Relaxed structures: amorphous SiO2/HfO2 with an oxide layer of 75% Al and 25% Bi

Each slab has the added oxide between SiO2 below and HfO2 above. Learned potentials melted, quenched and relaxed it. DFT then relaxed only its middle, for up to 12 steps.

A slab (Al6Bi2Hf24O108Si24), relaxed in r2SCAN:
164
Lattice="10.5 0 0 0 10.5 0 0 0 29" pbc="T T F"
O 2.996 5.014 5.204
O 5.246 6.572 5.545
O 5.366 3.873 5.605
Si 4.455 5.193 5.907
O 7.318 8.254 6.14
O 0.257 4.085 6.169
O 7.016 1.911 6.344
Si 1.819 4.564 6.272
O 10.146 8.079 6.494
Si 5.887 7.631 6.63
O 3.101 0.407 6.726
O 2.465 3.141 6.793
Si 5.922 2.995 6.865
O 1.563 6.036 6.935
O 4.772 8.794 6.883
Si 8.675 8.676 6.978
O 8.685 10.321 7.026
O 2.119 8.527 7.312
Si 8.118 1.306 7.378
Si 0.922 7.451 7.374
Si 3.167 1.871 7.473
O 9.255 2.443 7.489
Si 3.418 9.474 7.458
O 4.739 2.2 7.621
Si 10.026 3.853 7.622
O 4.248 5.209 7.565
O 6.521 4.073 7.956
O 9.201 5.213 8.023
O 6.17 6.789 8.003
O 8.483 7.932 8.403
Si 5.619 5.339 8.476
O 7.323 1.287 8.793
O 0.644 3.569 8.776
O 2.486 1.594 8.929
Si 9.276 6.598 8.921
O 0.328 7.123 8.868
O 3.622 9.763 9.061
Si 2.6 0.281 9.857
O 5.716 5.512 10.067
Si 1.117 4.186 10.217
O 8.42 6.239 10.234
O 1.095 10.266 10.249
Si 7.67 0.717 10.325
O 2.083 5.476 10.377
O 9.26 0.708 10.697
O 7.226 9.682 10.69
O 10.252 4.672 11.003
Si 7.047 5.82 10.988
O 1.721 2.968 11.102
O 3.334 0.394 11.27
O 6.936 1.768 11.281
Si 0.036 0.057 11.457
O 7.255 4.402 11.736
Al 2.262 6.569 11.729
O 2.648 8.243 11.784
O 4.902 3.357 11.894
O 6.789 7.152 11.887
Si 6.66 8.795 11.945
O 5.086 9.031 11.905
Si 6.441 3.039 12.134
Si 3.587 9.529 12.123
O 10.155 9.16 12.271
O 0.61 1.13 12.567
Si 10.274 5.04 12.569
Si 1.417 2.551 12.652
O 0.556 6.621 12.695
O 3.232 5.653 12.912
Al 3.849 3.929 13.091
O 0.525 3.799 13.281
O 8.947 5.273 13.353
O 7.276 9.231 13.39
O 2.748 2.662 13.525
Si 10.444 8.099 13.48
O 3.389 10.068 13.603
O 6.685 2.656 13.709
O 4.769 4.576 14.514
O 9.169 7.631 14.458
O 0.976 8.693 14.538
Hf 3.904 6.428 14.753
O 5.046 8.069 14.761
Al 8.771 5.885 14.916
Al 4.307 9.715 14.948
Hf 7.098 8.359 15.217
Bi 7.261 1.474 15.31
O 7.114 6.323 15.293
O 2.16 6.506 15.527
O 5.91 10.258 15.503
O 8.139 4.022 15.686
Hf 6.074 4.61 16.001
O 10.109 0.257 16.197
O 3.158 9.743 16.248
Hf 1.179 9.54 16.345
O 5.79 2.641 16.357
O 9.935 5.555 16.357
O 4.831 6.08 16.548
O 10.43 3.023 16.908
Si 9.264 4.087 16.865
Hf 1.271 6.073 17.171
O 7.449 8.391 17.294
Al 10.351 1.366 17.554
O 1.046 8.029 17.732
O 2.753 4.787 17.772
Bi 4.984 9.556 17.931
O 6.484 0.811 17.953
O 1.239 0.376 18.093
O 3.906 0.974 18.206
O 8.424 4.304 18.205
O 5.557 4.429 18.193
O 3.606 7.547 18.175
Hf 5.295 2.402 18.382
Al 4.55 6.021 18.368
O 9.14 1.475 18.774
O 6.148 6.522 19.225
O 1.057 6.005 19.311
Hf 7.646 7.976 19.358
Hf 2.411 1.048 19.53
Hf 7.632 0.661 19.578
O 1.144 2.636 19.584
Hf 2.157 4.294 19.629
Hf 7.189 4.765 19.624
Hf 2.281 7.731 19.556
O 6.291 9.432 19.744
O 6.708 2.648 19.809
O 3.735 2.773 19.973
O 8.87 9.515 20.037
O 3.134 9.59 19.986
O 3.59 5.993 20.059
O 8.59 6.205 20.063
O 2.408 0.883 21.689
O 7.659 0.884 21.678
O 2.409 4.362 21.688
O 7.66 4.361 21.68
O 2.421 7.872 21.684
O 7.672 7.872 21.675
O 4.937 0.874 21.884
O 10.189 0.874 21.885
O 4.938 4.367 21.884
O 10.189 4.367 21.886
O 4.948 7.871 21.872
O 10.2 7.87 21.875
Hf 3.821 2.621 22.175
Hf 9.072 2.62 22.168
Hf 3.833 6.12 22.166
Hf 9.085 6.119 22.162
Hf 3.832 9.621 22.168
Hf 9.085 9.621 22.16
Hf 1.163 0.872 23.276
Hf 6.416 0.873 23.267
Hf 1.164 4.367 23.275
Hf 6.416 4.367 23.268
Hf 1.17 7.869 23.269
Hf 6.422 7.87 23.26
O 7.709 2.622 23.648
O 2.467 6.119 23.639
O 7.717 6.119 23.63
O 2.466 9.623 23.64
O 7.718 9.624 23.629
O 0.015 2.62 23.698
O 2.459 2.623 23.657
O 5.267 2.622 23.697
O 0.026 6.123 23.693
O 5.277 6.125 23.688
O 0.025 9.617 23.691
O 5.278 9.618 23.69

A slab (Al6Bi2Hf24O108Si24), relaxed in r2SCAN:
164
Lattice="10.5 0 0 0 10.5 0 0 0 29" pbc="T T F"
O 10.183 8.895 5.265
O 0.717 1.18 5.488
O 9.416 6.224 5.536
O 10.373 3.712 5.614
O 7.665 4.291 5.886
O 4.187 0.811 5.983
O 5.076 3.48 6.028
Si 9.2 7.764 6.031
Si 0.645 10.102 5.96
O 7.568 8.087 6.085
O 2.205 9.547 6.116
O 2.51 2.918 6.165
Si 9.216 4.729 6.19
Si 0.905 2.618 6.291
O 4.89 8.663 6.438
Si 3.995 2.358 6.557
Si 6.223 4.49 6.634
O 5.842 6.102 6.595
Si 3.746 9.859 6.656
Si 6.169 7.696 6.894
O 10.27 10.38 7.293
O 9.73 7.758 7.566
O 9.373 4.705 7.82
O 0.59 2.769 7.911
O 4.166 2.169 8.177
O 6.368 3.982 8.161
Si 9.988 9.17 8.307
O 3.679 10.112 8.277
O 6.127 0.39 8.458
O 6.428 7.874 8.517
Si 10.389 3.931 8.833
Si 4.596 0.791 8.94
O 0.977 9.071 8.927
O 8.571 9.499 8.984
O 8.285 1.559 9.298
O 1.004 5.019 9.332
Si 7.489 0.15 9.383
Si 5.942 4.248 9.707
O 6.043 5.794 9.96
Si 6.552 7.302 10.049
O 9.704 3.457 10.206
O 4.473 3.795 10.273
O 4.409 0.73 10.509
Si 8.39 2.602 10.52
O 1.975 7.263 10.547
Si 1.29 8.737 10.475
O 7.042 3.484 10.62
O 8.095 7.275 10.606
Si 1.265 5.803 10.734
O 7.128 10.424 10.971
O 2.441 2.235 11.091
O 5.544 8.026 11.073
O 2.068 10.015 11.109
O 10.339 8.66 11.197
Si 3.051 0.742 11.386
Si 3.303 3.595 11.361
O 10.339 6.08 11.478
O 2.299 4.837 11.556
Si 9.367 7.407 11.623
O 8.506 1.869 11.967
Si 7.377 0.739 12.368
Si 5.004 7.644 12.608
O 4.836 6.019 12.7
O 6.049 1.603 12.763
O 3.561 0.773 12.918
O 4.04 3.345 12.886
O 3.618 8.383 12.913
O 8.915 7.67 13.121
Si 4.635 1.845 13.502
O 6.148 8.079 13.64
O 7.864 10.359 13.623
Bi 7.551 4.342 13.841
Al 4.256 4.974 13.92
Al 7.716 8.582 14.035
Bi 2.108 9.076 14.326
O 5.647 4.41 14.812
O 2.818 5.159 14.776
O 0.278 5.865 14.955
O 4.75 1.811 15.088
O 7.518 2.682 15.119
O 8.133 5.801 15.134
O 9.975 0.953 15.222
O 2.413 0.528 15.303
Si 1.43 4.927 15.531
O 1.044 3.306 15.613
Al 1.023 1.493 15.744
Al 9.811 7.149 15.716
O 8.337 8.314 15.663
Hf 8.124 0.871 15.787
O 6.37 10.145 15.902
O 0.666 8.294 16.004
O 3.408 8.76 15.969
Hf 4.317 0.05 16.523
Hf 5.743 3.166 16.579
Al 7.738 5.907 16.802
O 1.521 5.064 17.187
O 7.296 4.372 17.439
O 9.282 6.543 17.384
O 1.129 1.614 17.492
O 7.247 1.901 17.526
O 4.698 4.611 17.453
Hf 7.107 8.86 17.457
O 8.711 10.273 17.478
O 4.585 1.793 17.62
Al 0.936 3.375 17.598
O 6.509 6.9 17.599
Hf 1.844 8.602 17.62
O 2.835 10.268 18.025
O 9.832 3.489 18.228
O 5.61 9.906 18.236
O 2.81 7.14 18.282
Hf 5.802 5.296 18.937
O 0.19 8.507 18.902
Hf 8.147 3.174 18.985
O 2.125 3.374 18.991
Hf 2.378 5.432 19.112
Hf 5.789 1.24 19.281
Hf 2.28 1.371 19.271
O 8.111 8.502 19.305
Hf 9.39 10.096 19.317
O 6.095 3.297 19.375
Hf 9.424 6.864 19.405
O 7.862 5.419 19.762
O 0.593 0.529 19.933
O 7.801 0.919 19.855
O 0.573 5.817 19.895
O 4.05 0.784 20.032
O 4.165 5.556 19.976
O 2.38 1.875 21.585
O 5.879 1.873 21.586
O 9.386 1.877 21.587
O 2.378 7.125 21.584
O 5.883 7.121 21.582
O 9.39 7.127 21.585
O 2.377 4.597 21.782
O 5.879 4.595 21.779
O 9.38 4.598 21.779
O 2.381 9.848 21.785
O 5.88 9.845 21.779
O 9.382 9.848 21.784
Hf 0.631 0.463 22.072
Hf 4.13 0.461 22.07
Hf 7.63 0.459 22.071
Hf 0.629 5.714 22.068
Hf 4.127 5.71 22.064
Hf 7.628 5.71 22.066
Hf 2.376 3.125 23.171
Hf 5.877 3.123 23.17
Hf 9.38 3.127 23.171
Hf 2.381 8.373 23.171
Hf 5.88 8.371 23.168
Hf 9.383 8.376 23.173
O 0.63 1.833 23.544
O 4.128 1.828 23.544
O 7.626 1.828 23.542
O 0.63 7.081 23.544
O 4.131 7.076 23.537
O 7.631 7.078 23.537
O 0.626 4.275 23.597
O 4.128 4.269 23.592
O 7.628 4.271 23.593
O 0.632 9.523 23.601
O 4.132 9.518 23.596
O 7.628 9.52 23.596

A slab (Al6Bi2Hf24O108Si24), relaxed in r2SCAN:
164
Lattice="10.5 0 0 0 10.5 0 0 0 29" pbc="T T F"
O 1.71 0.561 5.328
O 2.025 3.406 5.456
O 2.77 6.049 5.718
O 9.518 6.581 5.708
O 8.828 3.955 5.767
O 4.935 7.755 5.831
O 2.35 8.626 5.836
O 10.242 9.147 5.802
Si 1.447 2 6.049
O 10.325 1.927 6.172
Si 1.227 9.735 6.171
O 7.623 1.511 6.277
Si 3.375 7.465 6.286
Si 2.111 4.739 6.432
O 7.717 8.217 6.383
Si 8.882 2.516 6.544
Si 9.323 7.994 6.49
Si 9.522 5.212 6.55
Si 6.15 8.318 6.802
O 0.576 4.932 6.93
O 5.924 9.937 6.895
Si 6.875 0.625 7.443
O 2.175 1.933 7.506
O 3.033 4.495 7.727
O 1.116 10.161 7.761
O 8.635 5.38 7.918
O 3.365 7.484 7.912
O 9.944 7.774 7.996
O 8.842 2.826 8.142
O 5.944 7.46 8.182
O 8.086 10.448 8.288
O 5.98 1.523 8.435
Si 1.67 0.915 8.659
Si 8.258 4.146 8.893
Si 4.543 7.228 9.001
O 6.67 3.954 9.116
O 0.157 1.273 9.229
Si 3.382 4.467 9.301
Si 9.201 0.495 9.429
O 4.206 3.107 9.53
Si 10.319 8.252 9.541
Si 5.735 2.652 9.556
O 4.364 5.73 9.573
O 2.659 0.427 9.822
O 1.352 8.659 9.991
O 9.478 9.534 10.038
O 9.052 4.13 10.301
O 2.108 4.436 10.303
O 4.496 8.206 10.251
O 8.525 1.466 10.552
O 9.94 7.095 10.619
Si 1.996 9.852 10.901
O 5.987 2.045 11.043
Si 8.903 2.855 11.295
O 0.968 0.271 11.738
Si 4.173 8.142 11.838
O 10.396 2.691 11.963
O 3.018 9.263 11.988
Si 9.557 7.398 12.182
O 7.971 7.719 12.232
Bi 1.4 4.468 12.28
O 7.828 3.249 12.404
O 3.744 6.685 12.41
Si 6.272 2.739 12.497
O 5.223 3.96 12.584
O 5.504 8.643 12.593
Si 0.611 1.404 12.798
O 9.824 5.904 12.86
O 10.42 8.492 12.972
O 1.928 2.284 13.231
Si 6.813 8.023 13.302
O 6.291 1.833 13.845
Hf 4.575 5.423 13.758
O 10.132 0.87 13.928
O 6.343 6.558 13.937
O 2.877 4.399 14.41
O 7.279 9.047 14.449
Si 10.058 5.695 14.509
O 10.235 4.086 14.632
Al 2.624 2.679 14.806
O 0.958 6.445 14.801
Bi 0.041 9.508 14.884
O 1.961 10.255 15.008
O 5.627 4.269 15.244
O 8.758 6.236 15.298
O 4.026 1.774 15.432
O 4.13 6.443 15.494
Hf 6.068 2.343 15.742
Hf 6.924 5.768 15.845
O 4.51 9.331 15.798
Al 6.32 9.305 15.865
Al 3.336 0.143 15.976
O 1.515 2.657 16.174
Hf 2.251 5.631 16.196
O 7.8 3.695 16.276
Hf 9.971 3.379 16.568
O 6.322 7.645 16.586
O 6.537 0.34 16.688
Al 4.337 7.771 16.671
O 0.356 5.199 17.057
O 9.532 1.597 17.191
O 2.649 7.258 17.243
O 3.16 4.352 17.509
O 3.072 0.698 17.635
O 6.623 5.471 17.878
O 6.159 2.47 17.968
Hf 2.389 2.659 18.031
Al 7.247 3.831 18.052
O 9.977 7.393 18.158
O 4.709 8.25 18.375
O 0.635 3.265 18.574
O 8.856 3.901 18.644
Hf 6.471 0.52 18.79
O 10.161 10.119 18.762
Hf 10.115 5.554 18.915
O 7.371 9.05 18.99
Hf 10.005 1.543 19.114
Hf 6.361 7.175 19.088
Al 2.948 0.059 19.35
Hf 2.978 7.313 19.29
O 2.205 9.034 19.355
Hf 9.341 8.586 19.488
O 4.687 0.524 19.707
O 8.101 1.12 19.746
O 1.581 1.203 19.688
O 1.34 6.109 19.772
O 4.744 6.278 19.841
O 8.291 6.479 19.787
O 3.003 2.363 21.416
O 6.504 2.37 21.422
O 9.997 2.367 21.411
O 3.012 7.611 21.412
O 6.519 7.618 21.416
O 10.002 7.613 21.407
O 3.008 5.084 21.612
O 6.507 5.09 21.619
O 10.007 5.084 21.608
O 3.01 10.336 21.604
O 6.508 10.34 21.611
O 10.005 10.339 21.601
Hf 1.256 0.951 21.89
Hf 4.759 0.954 21.902
Hf 8.256 0.958 21.896
Hf 1.258 6.197 21.894
Hf 4.759 6.202 21.901
Hf 8.261 6.206 21.898
Hf 3.004 3.613 23.004
Hf 6.505 3.62 23.008
Hf 10.004 3.614 23
Hf 3.01 8.865 22.994
Hf 6.513 8.868 23
Hf 10.008 8.867 22.99
O 1.249 2.317 23.365
O 4.751 2.32 23.378
O 8.257 2.325 23.374
O 1.255 4.761 23.428
O 4.753 4.763 23.432
O 8.258 4.768 23.429
O 1.258 7.57 23.36
O 4.763 7.571 23.371
O 8.268 7.574 23.373
O 1.259 10.011 23.415
O 4.758 10.011 23.424
O 8.261 10.018 23.422

A slab (Al6Bi2Hf24O108Si24), relaxed in r2SCAN:
164
Lattice="10.5 0 0 0 10.5 0 0 0 29" pbc="T T F"
O 8.546 9.016 5.27
O 9.991 1.163 5.467
O 8.214 6.169 5.5
O 1.482 3.083 5.895
O 9.409 3.753 5.912
Si 7.879 7.685 6.033
Si 9.007 10.452 6.021
O 6.736 4.058 6.096
O 7.59 0.715 6.238
O 2.165 5.665 6.179
O 6.249 7.796 6.189
Si 10.462 2.546 6.256
Si 8.198 4.75 6.343
O 4.088 3.887 6.516
O 3.49 7.952 6.482
Si 2.477 4.132 6.663
O 5.176 10.099 6.705
Si 4.969 8.501 6.927
Si 5.566 3.624 7.144
Si 2.273 7.023 7.077
O 0.841 7.789 7.126
Si 6.334 0.602 7.257
O 9.816 9.944 7.346
O 5.664 2.043 7.457
O 8.616 7.689 7.471
O 10.492 2.224 7.839
Si 10.016 8.405 7.847
O 8.33 4.993 7.959
O 2.137 4.033 8.248
O 5.89 4.426 8.543
O 4.992 8.235 8.515
O 6.987 0.029 8.622
O 2.608 6.528 8.602
Si 7.31 4.896 9.223
Si 10.033 1.745 9.334
O 8.438 1.953 9.305
O 10.498 8.242 9.334
Si 2.286 5.171 9.377
Si 7.277 1.001 9.903
O 7.343 6.402 9.88
O 10.232 0.244 9.976
Si 4.69 8.689 10.089
O 0.906 5.294 10.228
O 5.981 1.896 10.344
O 4.497 10.317 10.269
O 0.268 2.753 10.383
O 3.412 4.697 10.431
O 7.641 4.006 10.5
Si 10.106 9.207 10.541
O 3.311 8.084 10.793
O 5.954 8.196 11.015
O 8.716 8.502 10.992
Si 7.453 7.488 11.083
O 7.579 0.102 11.171
Si 4.818 1.142 11.179
Si 0.419 4.117 11.216
O 3.66 2.26 11.434
O 0.741 8.975 11.64
Si 3.365 3.818 11.79
Si 8.201 3.756 11.982
O 9.627 4.59 12.035
Si 2.281 8.608 11.992
O 8.638 2.238 12.242
O 1.7 3.907 12.309
O 7.645 6.842 12.564
O 2.897 9.967 12.55
O 5.367 0.696 12.698
O 4.131 4.565 12.949
O 7.079 4.105 13.075
O 2.112 7.394 13.104
Bi 7.755 0.633 13.191
Bi 5.298 6.29 13.578
Al 4.248 10.124 13.585
O 4.723 8.494 14.056
Al 1.62 3.956 14.197
Al 8.441 6.954 14.182
O 10.184 6.946 14.266
Si 1.258 7.075 14.488
O 2.851 2.811 14.562
O 0.051 3.613 14.734
O 7.831 8.533 14.686
Al 7.357 3.936 14.784
O 1.903 5.587 14.994
O 7.496 5.71 15.123
O 8.178 2.438 15.208
O 3.651 10.486 15.173
O 6.648 0.277 15.499
O 4.395 6.326 15.515
O 1.74 8.166 15.614
Hf 3.868 8.468 15.938
Si 7.152 9.297 15.91
O 6.06 3.646 15.97
Hf 2.954 1.668 16.1
Hf 9.913 2.766 16.362
Al 3.129 5.471 16.43
O 1.088 1.588 16.571
O 5.828 8.568 16.602
Hf 6.551 1.787 17
O 2.788 3.88 17.156
O 8.101 9.316 17.241
O 8.82 4.289 17.262
O 4.53 1.544 17.445
Hf 6.756 5.016 17.407
O 2.93 6.942 17.467
O 3.168 9.681 17.537
O 8.668 1.503 17.551
O 7.402 6.905 17.962
Hf 1.4 8.515 18.045
O 5.059 5.531 18.274
O 0.109 7.024 18.312
Al 6.621 8.58 18.317
O 6.792 3.24 18.41
O 6.282 0.077 18.502
O 0.148 9.906 18.607
O 0.237 3.188 18.652
Hf 8.807 10.416 18.915
Hf 4.277 0.013 19.021
Hf 2.169 3.331 18.984
Hf 8.76 3.248 19.174
Hf 8.944 6.843 19.244
O 5.079 8.43 19.196
Hf 3.909 6.748 19.297
O 2.86 1.525 19.614
O 2.599 5.11 19.748
O 2.468 8.359 19.709
O 7.962 8.622 19.698
O 8.128 5.088 19.752
O 8.155 1.516 19.903
O 3.951 3.302 21.383
O 9.201 3.303 21.39
O 3.953 6.8 21.382
O 9.204 6.799 21.389
O 3.952 10.298 21.382
O 9.204 10.3 21.39
O 1.423 3.304 21.579
O 6.676 3.306 21.582
O 1.426 6.804 21.58
O 6.677 6.806 21.583
O 1.425 10.305 21.581
O 6.677 10.307 21.581
Hf 2.539 1.555 21.866
Hf 7.791 1.556 21.873
Hf 2.54 5.054 21.867
Hf 7.791 5.055 21.875
Hf 2.541 8.554 21.867
Hf 7.792 8.556 21.874
Hf 5.204 3.304 22.968
Hf 10.456 3.304 22.973
Hf 5.204 6.804 22.968
Hf 10.456 6.804 22.973
Hf 5.204 10.303 22.967
Hf 10.456 10.304 22.974
O 3.909 1.553 23.337
O 9.161 1.556 23.346
O 3.911 5.056 23.338
O 9.161 5.056 23.349
O 3.911 8.552 23.34
O 9.162 8.552 23.347
O 1.102 1.555 23.394
O 6.35 1.555 23.395
O 1.104 5.053 23.393
O 6.351 5.054 23.395
O 1.103 8.555 23.393
O 6.351 8.557 23.395

A slab (Al6Bi2Hf24O108Si24), relaxed in r2SCAN:
164
Lattice="10.5 0 0 0 10.5 0 0 0 29" pbc="T T F"
O 1.194 2.421 5.276
O 9.444 0.815 5.636
O 3.773 2.955 5.701
O 1.853 4.984 5.659
O 1.628 7.661 5.754
O 5.391 8.342 5.91
O 7.312 9.922 5.935
Si 2.246 3.444 5.994
O 3.962 6.274 5.98
O 5.031 0.62 6.05
Si 0.433 1.247 6.098
O 1.341 10.381 6.055
O 9.752 8.802 6.224
Si 2.404 6.354 6.349
O 6.418 5.698 6.481
Si 0.856 8.887 6.492
Si 5.823 9.786 6.524
Si 8.786 10.09 6.487
Si 4.861 2.137 6.608
O 6.269 3.005 6.62
Si 5.295 6.881 6.624
Si 6.443 4.4 7.473
O 0.125 1.775 7.601
O 2.088 3.343 7.593
O 2.34 6.485 7.978
O 1.108 8.76 8.09
O 8.699 10.322 8.103
O 4.353 1.982 8.159
O 5.27 7.155 8.226
O 5.719 9.681 8.152
O 5.158 4.375 8.469
O 7.704 4.504 8.504
Si 0.986 2.712 8.581
Si 1.553 7.498 8.991
Si 5.941 8.342 9.081
O 0.121 3.906 9.229
Si 4.499 3.154 9.266
O 0.247 6.606 9.439
O 7.497 8.462 9.549
Si 8.142 9.989 9.565
O 1.676 1.764 9.681
O 3.22 3.908 9.869
O 7.002 0.533 10.031
Si 7.756 4.498 10.173
Si 0.124 5.189 10.202
O 4.932 8.587 10.337
O 2.301 7.683 10.402
O 5.318 2.495 10.508
O 7.879 2.934 10.634
O 9.365 10.196 10.586
O 9.105 5.185 10.792
Si 6.73 1.828 10.945
O 6.461 5.154 10.901
O 3.336 0.246 10.978
Si 2.23 1.41 11.153
O 1.337 4.932 11.278
Si 2.828 4.242 11.4
Si 4.231 9.468 11.496
O 0.903 0.906 11.938
O 0.568 8.843 11.869
Si 10.301 10.218 11.886
O 2.673 2.727 12.012
Si 1.887 7.909 11.991
O 4 5.154 12.056
Si 5.646 5.193 12.364
O 5.389 9.962 12.44
O 6.902 1.44 12.506
O 3.247 8.628 12.49
O 1.387 6.887 13.108
O 9.461 0.117 13.215
Bi 9.526 2.47 13.211
O 5.971 3.883 13.23
O 6.156 6.503 13.162
Si 6.164 0.352 13.526
O 8.904 7.741 13.874
Al 7.538 6.634 14.252
Al 0.148 7.37 14.255
O 7.155 9.876 14.3
O 5.129 1.044 14.542
O 8.123 4.955 14.534
Al 8.847 9.478 14.505
O 0.319 3.214 14.625
Al 6.924 3.558 14.637
O 8.236 2.384 14.799
O 0.325 9.06 14.839
O 0.082 6.177 15.49
Hf 9.816 4.477 15.793
O 7.102 7.12 15.872
Bi 4.378 8.525 15.889
O 6.056 3.046 16.087
Al 5.204 1.421 16.257
O 8.929 10.025 16.271
Hf 0.539 9.816 16.658
O 5.49 10.057 16.747
O 2.428 8.925 16.994
O 3.764 1.691 17.314
O 8.263 4.705 17.284
O 0.309 4.034 17.538
O 5.093 7.508 17.521
O 0.684 1.058 17.738
Hf 7.076 6.46 17.697
Hf 7.506 10.18 17.715
O 6.383 1.369 17.88
O 5.71 4.974 17.893
O 0.105 8.362 17.873
Hf 6.848 3.318 18.043
Hf 2.046 2.772 18.098
O 2.937 4.52 18.15
O 7.49 8.349 18.477
Hf 2.011 8.33 19.027
O 8.944 10.434 19.075
Hf 9.712 4.45 19.174
O 8.712 6.297 19.161
Hf 4.556 1.141 19.262
O 8.431 3.02 19.258
O 3.557 9.715 19.305
Hf 4.339 5.061 19.359
Hf 5.106 8.334 19.376
Al 10.356 1.012 19.482
O 3.422 6.966 19.455
Hf 9.435 8.154 19.47
O 3.058 2.322 19.688
O 5.616 3.091 19.688
O 0.544 2.78 19.754
O 5.974 6.521 19.836
O 0.686 6.881 19.822
O 6.053 10.104 19.786
O 0.799 9.899 19.868
O 4.741 1.254 21.448
O 9.991 1.255 21.447
O 4.74 4.756 21.447
O 9.99 4.757 21.445
O 4.74 8.254 21.446
O 9.99 8.257 21.445
O 2.019 1.248 21.643
O 7.268 1.249 21.644
O 2.018 4.746 21.642
O 7.269 4.747 21.645
O 2.018 8.248 21.642
O 7.268 8.248 21.642
Hf 0.906 2.998 21.931
Hf 6.156 2.999 21.932
Hf 0.906 6.498 21.929
Hf 6.156 6.498 21.931
Hf 0.905 9.998 21.931
Hf 6.155 9.997 21.93
Hf 3.491 1.247 23.033
Hf 8.742 1.248 23.032
Hf 3.491 4.747 23.032
Hf 8.742 4.748 23.031
Hf 3.492 8.246 23.031
Hf 8.742 8.248 23.031
O 4.786 3.002 23.404
O 10.037 3.003 23.401
O 4.787 6.502 23.404
O 10.037 6.503 23.402
O 4.787 9.999 23.403
O 10.037 10.003 23.404
O 2.345 2.997 23.457
O 7.596 2.998 23.459
O 2.346 6.496 23.455
O 7.597 6.498 23.456
O 2.346 9.997 23.457
O 7.596 9.998 23.455

A slab (Al6Bi2Hf24O108Si24), relaxed in r2SCAN:
164
Lattice="10.5 0 0 0 10.5 0 0 0 29" pbc="T T F"
O 4.05 3.231 5.388
O 6.595 4.036 5.46
O 1.349 4.02 5.64
O 7.47 6.649 5.651
O 6.12 1.372 5.798
O 5.039 7.69 5.806
O 3.249 5.728 5.871
Si 5.555 2.891 5.973
O 6.96 9.418 6.008
Si 2.902 4.169 6.12
O 9.084 4.483 6.059
Si 7.578 5.099 6.225
Si 6.583 7.89 6.287
O 8.576 0.774 6.479
Si 0.034 3.964 6.625
Si 3.808 7.034 6.635
Si 7.029 0.372 6.734
O 2.605 8.134 6.745
O 0.008 2.388 7.013
O 0.534 10.145 6.977
Si 9.966 0.881 7.289
O 5.448 2.96 7.579
Si 1.488 8.949 7.63
O 2.979 3.756 7.712
O 0.316 5.029 7.816
O 6.995 5.216 7.76
O 6.71 7.757 7.912
O 4.504 6.445 8.009
O 0.514 7.755 8.186
O 6.599 0.377 8.358
Si 4.164 3.02 8.536
Si 6.077 6.374 8.479
O 2.411 9.719 8.716
O 9.461 0.794 8.819
Si 0.559 6.25 8.827
O 3.743 1.508 8.944
O 1.249 1.597 9.414
Si 2.534 0.63 9.505
O 9.681 6.217 9.698
O 1.818 6.121 9.844
Si 6.478 0.139 9.941
O 4.497 3.65 10.002
O 6.297 6.137 10.048
Si 10.31 1.359 10.118
O 5.479 9.45 10.434
O 5.846 1.432 10.595
O 7.868 10.356 10.686
O 9.947 2.649 11.011
O 6.851 3.679 11.046
O 10.371 0.088 11.146
O 2.639 0.271 11.06
Si 5.436 2.865 11.117
Si 9.446 6.657 11.222
Si 6.792 5.255 11.316
O 9.217 8.226 11.329
Si 1.821 6.583 11.41
O 2.04 8.181 11.5
Si 9.048 9.794 11.611
O 4.71 7.445 11.706
O 8.214 5.818 11.809
Si 5.188 8.948 11.945
O 0.325 6.227 12.005
O 2.928 5.723 12.238
Si 2.436 9.62 12.157
O 4.704 2.642 12.541
O 5.677 5.282 12.512
Al 10.016 3.363 12.58
Si 4.409 6.243 12.701
O 3.956 9.597 12.771
O 6.422 9.004 12.951
O 8.752 10.021 13.191
O 1.459 9.938 13.377
O 8.604 3.562 13.488
O 0.896 3.838 13.506
Si 7.67 9.052 13.965
O 8.304 7.583 14.148
O 4.349 6.562 14.281
O 1.363 6.99 14.472
Bi 4.258 2.816 14.554
Al 0.966 5.169 14.603
Al 1.97 10.206 14.975
O 2.984 1.151 15.142
Hf 8.34 3.899 15.398
O 9.889 5.404 15.37
O 7.32 9.633 15.432
O 5.492 1.317 15.453
Bi 9.902 7.586 15.546
Hf 3.034 7.096 15.572
O 3.372 9.154 15.713
O 8.096 2.066 15.873
O 2.158 5.147 15.947
O 6.705 4.844 16.014
Al 4.257 0.211 16.187
Al 7.114 0.719 16.231
O 0.881 9.705 16.223
O 5.641 10.297 17.352
O 8.728 4.237 17.515
O 3.41 6.793 17.544
O 5.949 7.276 17.645
O 8.521 7.294 17.612
O 8.223 0.067 17.665
O 3.206 0.518 17.689
O 0.919 7.289 17.703
O 3.31 3.451 17.774
Hf 7.191 5.612 17.772
Hf 1.956 5.218 18.026
Hf 7.078 8.901 18.044
Hf 1.657 9.324 18.038
O 0.886 3.343 18.237
Al 2.117 2.02 18.268
O 0.821 0.742 18.492
O 5.679 5.204 19.058
Hf 4.608 0.223 19.245
Hf 9.501 0.227 19.201
O 5.654 1.914 19.196
Hf 9.656 3.831 19.192
Hf 4.544 7.147 19.163
Hf 9.869 7.199 19.208
Hf 4.57 3.538 19.312
O 0.425 5.485 19.396
O 0.268 9.02 19.423
O 3.156 8.906 19.488
O 5.685 8.961 19.536
O 8.775 2.032 19.696
O 3.184 5.44 19.695
O 8.374 5.541 19.676
O 8.33 8.926 19.691
O 3.087 1.912 19.789
O 9.565 7.205 21.346
O 4.32 0.209 21.357
O 9.569 0.21 21.35
O 4.318 3.706 21.358
O 9.567 3.707 21.352
O 4.315 7.204 21.351
O 7.037 0.205 21.548
O 1.784 7.207 21.541
O 7.035 7.206 21.54
O 1.79 0.209 21.551
O 1.788 3.707 21.552
O 7.037 3.704 21.55
Hf 2.904 1.958 21.842
Hf 8.153 1.956 21.835
Hf 2.901 5.458 21.835
Hf 8.151 5.456 21.829
Hf 2.901 8.956 21.833
Hf 8.151 8.955 21.827
Hf 0.315 0.205 22.938
Hf 5.566 0.203 22.942
Hf 0.312 3.706 22.941
Hf 5.565 3.705 22.943
Hf 0.312 7.206 22.933
Hf 5.564 7.204 22.935
O 4.267 1.959 23.321
O 9.516 1.958 23.312
O 4.266 5.459 23.313
O 9.514 5.461 23.308
O 4.268 8.954 23.308
O 9.517 8.957 23.303
O 1.458 1.957 23.365
O 6.71 1.953 23.361
O 1.457 5.459 23.359
O 6.709 5.457 23.357
O 1.459 8.953 23.357
O 6.711 8.952 23.357
